Relaxed structures: LaRu2Si2N

In LaRu2Si2N, every Ru atom was replaced by Ti, Mo or Rh. Each began in the structure of LaRu2Si2N, and the atoms and the lattice relaxed within its symmetry.

LaRu2Si2N (I4/mmm), relaxed in vdW-DF3-opt1 (Quantum ESPRESSO):
{"group": "I4/mmm", "cell": {"a": 4.09, "c": 11.451}, "sites": [["La", "2a", 0, 0, 0], ["N", "2b", 0, 0, 0.5], ["Ru", "4d", 0, 0.5, 0.25], ["Si", "4e", 0, 0, 0.3482]]}

LaRu2Si2N (I4/mmm), relaxed in LDA (Quantum ESPRESSO):
{"group": "I4/mmm", "cell": {"a": 4.038, "c": 11.397}, "sites": [["La", "2a", 0, 0, 0], ["N", "2b", 0, 0, 0.5], ["Ru", "4d", 0, 0.5, 0.25], ["Si", "4e", 0, 0, 0.349]]}

LaRu2Si2N (I4/mmm), relaxed in r2SCAN+D3(BJ) (our DFT code):
{"group": "I4/mmm", "cell": {"a": 4.09, "c": 11.37}, "sites": [["La", "2a", 0, 0, 0], ["N", "2b", 0, 0, 0.5], ["Ru", "4d", 0, 0.5, 0.25], ["Si", "4e", 0, 0, 0.348]]}

LaTi2Si2N (I4/mmm), relaxed in PBEsol (our DFT code):
{"group": "I4/mmm", "cell": {"a": 3.866, "c": 13.657}, "sites": [["La", "2a", 0, 0, 0], ["N", "2b", 0, 0, 0.5], ["Si", "4e", 0, 0, 0.3733], ["Ti", "4d", 0, 0.5, 0.25]]}

LaTi2Si2N (I4/mmm), relaxed in LDA (Quantum ESPRESSO):
{"group": "I4/mmm", "cell": {"a": 3.823, "c": 13.598}, "sites": [["La", "2a", 0, 0, 0], ["N", "2b", 0, 0, 0.5], ["Si", "4e", 0, 0, 0.3734], ["Ti", "4d", 0, 0.5, 0.25]]}

LaTi2Si2N (I4/mmm), relaxed in r2SCAN+D3(BJ) (our DFT code):
{"group": "I4/mmm", "cell": {"a": 3.909, "c": 13.568}, "sites": [["La", "2a", 0, 0, 0], ["N", "2b", 0, 0, 0.5], ["Si", "4e", 0, 0, 0.3729], ["Ti", "4d", 0, 0.5, 0.25]]}

LaTi2Si2N (I4/mmm), relaxed in HSE06 (our DFT code):
{"group": "I4/mmm", "cell": {"a": 3.919, "c": 13.573}, "sites": [["La", "2a", 0, 0, 0], ["N", "2b", 0, 0, 0.5], ["Si", "4e", 0, 0, 0.3729], ["Ti", "4d", 0, 0.5, 0.25]]}

LaTi2Si2N (I4/mmm), relaxed in HISS (our DFT code):
{"group": "I4/mmm", "cell": {"a": 3.919, "c": 13.52}, "sites": [["La", "2a", 0, 0, 0], ["N", "2b", 0, 0, 0.5], ["Si", "4e", 0, 0, 0.373], ["Ti", "4d", 0, 0.5, 0.25]]}

LaMo2Si2N (I4/mmm), unstable to distortion according to a learned potential, relaxed in PBEsol (our DFT code):
{"group": "I4/mmm", "cell": {"a": 3.885, "c": 13.179}, "sites": [["La", "2a", 0, 0, 0], ["Mo", "4d", 0, 0.5, 0.25], ["N", "2b", 0, 0, 0.5], ["Si", "4e", 0, 0, 0.3686]]}

LaMo2Si2N (I4/mmm), unstable to distortion according to a learned potential, relaxed in LDA (Quantum ESPRESSO):
{"group": "I4/mmm", "cell": {"a": 3.856, "c": 13.111}, "sites": [["La", "2a", 0, 0, 0], ["Mo", "4d", 0, 0.5, 0.25], ["N", "2b", 0, 0, 0.5], ["Si", "4e", 0, 0, 0.3688]]}

LaMo2Si2N (I4/mmm), unstable to distortion according to a learned potential, relaxed in r2SCAN+D3(BJ) (our DFT code):
{"group": "I4/mmm", "cell": {"a": 3.911, "c": 13.128}, "sites": [["La", "2a", 0, 0, 0], ["Mo", "4d", 0, 0.5, 0.25], ["N", "2b", 0, 0, 0.5], ["Si", "4e", 0, 0, 0.3683]]}

LaMo2Si2N (I4/mmm), unstable to distortion according to a learned potential, relaxed in HSE06 (our DFT code):
{"group": "I4/mmm", "cell": {"a": 3.906, "c": 13.143}, "sites": [["La", "2a", 0, 0, 0], ["Mo", "4d", 0, 0.5, 0.25], ["N", "2b", 0, 0, 0.5], ["Si", "4e", 0, 0, 0.3684]]}

LaMo2Si2N (I4/mmm), unstable to distortion according to a learned potential, relaxed in HISS (our DFT code):
{"group": "I4/mmm", "cell": {"a": 3.898, "c": 13.093}, "sites": [["La", "2a", 0, 0, 0], ["Mo", "4d", 0, 0.5, 0.25], ["N", "2b", 0, 0, 0.5], ["Si", "4e", 0, 0, 0.3686]]}

LaRh2Si2N (I4/mmm), relaxed in vdW-DF3-opt1 (Quantum ESPRESSO):
{"group": "I4/mmm", "cell": {"a": 4.014, "c": 11.764}, "sites": [["La", "2a", 0, 0, 0], ["N", "2b", 0, 0, 0.5], ["Rh", "4d", 0, 0.5, 0.25], ["Si", "4e", 0, 0, 0.3527]]}

LaRh2Si2N (I4/mmm), relaxed in LDA (Quantum ESPRESSO):
{"group": "I4/mmm", "cell": {"a": 3.969, "c": 11.661}, "sites": [["La", "2a", 0, 0, 0], ["N", "2b", 0, 0, 0.5], ["Rh", "4d", 0, 0.5, 0.25], ["Si", "4e", 0, 0, 0.3529]]}

LaRh2Si2N (I4/mmm), relaxed in r2SCAN+D3(BJ) (our DFT code):
{"group": "I4/mmm", "cell": {"a": 4.009, "c": 11.694}, "sites": [["La", "2a", 0, 0, 0], ["N", "2b", 0, 0, 0.5], ["Rh", "4d", 0, 0.5, 0.25], ["Si", "4e", 0, 0, 0.3528]]}

LaRh2Si2N (I4/mmm), relaxed in HSE06 (our DFT code):
{"group": "I4/mmm", "cell": {"a": 4.019, "c": 11.638}, "sites": [["La", "2a", 0, 0, 0], ["N", "2b", 0, 0, 0.5], ["Rh", "4d", 0, 0.5, 0.25], ["Si", "4e", 0, 0, 0.3519]]}

LaRh2Si2N (I4/mmm), relaxed in HISS (our DFT code):
{"group": "I4/mmm", "cell": {"a": 4.013, "c": 11.561}, "sites": [["La", "2a", 0, 0, 0], ["N", "2b", 0, 0, 0.5], ["Rh", "4d", 0, 0.5, 0.25], ["Si", "4e", 0, 0, 0.3518]]}

LaTi2Si2N (I4/mmm), held on the lattice of LaRu2Si2N, relaxed in r2SCAN (our DFT code):
{"group": "I4/mmm", "cell": {"a": 4.108, "c": 11.401}, "sites": [["La", "2a", 0, 0, 0], ["N", "2b", 0, 0, 0.5], ["Si", "4e", 0, 0, 0.3581], ["Ti", "4d", 0, 0.5, 0.25]]}

LaTi2Si2N (I4/mmm), held on the lattice of LaRu2Si2N, relaxed in PBEsol (our DFT code):
{"group": "I4/mmm", "cell": {"a": 4.068, "c": 11.46}, "sites": [["La", "2a", 0, 0, 0], ["N", "2b", 0, 0, 0.5], ["Si", "4e", 0, 0, 0.3589], ["Ti", "4d", 0, 0.5, 0.25]]}

LaTi2Si2N (I4/mmm), held on the lattice of LaRu2Si2N, relaxed in LDA (Quantum ESPRESSO):
{"group": "I4/mmm", "cell": {"a": 4.038, "c": 11.397}, "sites": [["La", "2a", 0, 0, 0], ["N", "2b", 0, 0, 0.5], ["Si", "4e", 0, 0, 0.3589], ["Ti", "4d", 0, 0.5, 0.25]]}

LaTi2Si2N (I4/mmm), held on the lattice of LaRu2Si2N, relaxed in r2SCAN+D3(BJ) (our DFT code):
{"group": "I4/mmm", "cell": {"a": 4.09, "c": 11.368}, "sites": [["La", "2a", 0, 0, 0], ["N", "2b", 0, 0, 0.5], ["Si", "4e", 0, 0, 0.3581], ["Ti", "4d", 0, 0.5, 0.25]]}

LaTi2Si2N (I4/mmm), held on the lattice of LaRu2Si2N, relaxed in HSE06 (our DFT code):
{"group": "I4/mmm", "cell": {"a": 4.104, "c": 11.277}, "sites": [["La", "2a", 0, 0, 0], ["N", "2b", 0, 0, 0.5], ["Si", "4e", 0, 0, 0.3566], ["Ti", "4d", 0, 0.5, 0.25]]}

LaTi2Si2N (I4/mmm), held on the lattice of LaRu2Si2N, relaxed in HISS (our DFT code):
{"group": "I4/mmm", "cell": {"a": 4.105, "c": 11.155}, "sites": [["La", "2a", 0, 0, 0], ["N", "2b", 0, 0, 0.5], ["Si", "4e", 0, 0, 0.3557], ["Ti", "4d", 0, 0.5, 0.25]]}
